Relaxed surfaces of HfMg3Sn4I18 (C2)

Miller indices refer to the conventional cell with roughly a = 23.0 Å, b = 13.3 Å, c = 7.6 Å, beta = 90.3°. A slab's termination, or an adsorbate's site, needn't be the most stable one. Unless it was free, the lattice is the bulk crystal's, which may come from another functional.

A (001) slab (2 Hf, 36 I, 6 Mg and 8 Sn atoms), relaxed in r2SCAN:
52
Lattice="13.1746 0 0 -6.5873 11.4899 0 0 0 25.8189" pbc="T T F"
I 6.848 1.114 7.474
I 4.205 4.81 7.462
I 8.861 5.241 7.545
I 2.182 9.032 7.504
I 0.157 4.745 7.601
I 6.699 9.013 7.627
I 11.096 0.944 7.717
I 1.954 1.081 7.658
I -2.39 8.882 7.713
Sn 6.503 3.433 9.319
Mg 2.255 3.619 9.29
Sn 10.917 3.868 9.303
Sn 4.318 7.324 9.31
Mg -4.327 7.567 9.332
Sn -0.096 7.762 9.268
Mg 2.031 11.345 9.288
Hf 6.663 11.336 9.333
I 4.209 2.313 10.899
I 4.503 10.216 10.929
I 0.097 2.165 11.024
I 6.739 6.423 11.022
I -4.624 10.096 10.996
I 8.76 2.161 11.089
I 2.261 5.959 11.066
I -2.359 6.378 11.138
I 0.218 10.109 11.074
I 6.805 0.899 14.745
I 4.228 4.63 14.681
I 2.173 8.847 14.73
I 1.963 0.912 14.823
I 0.152 4.585 14.797
I 8.848 5.049 14.753
I 6.684 8.843 14.795
I 11.09 0.792 14.89
I -2.378 8.695 14.919
Mg 2.26 3.441 16.487
Sn 10.905 3.684 16.509
Sn 4.33 7.14 16.516
Mg 8.842 7.389 16.529
Sn -0.084 7.575 16.5
Mg 2.031 11.153 16.531
Hf 6.663 11.162 16.486
Sn 6.491 3.246 16.551
I 4.197 2.126 18.106
I 4.509 10.065 18.101
I 0.112 1.995 18.192
I 6.744 6.263 18.218
I -4.634 9.928 18.161
I 8.769 1.976 18.315
I 2.274 5.767 18.274
I 0.261 9.895 18.345
I -2.382 6.198 18.357
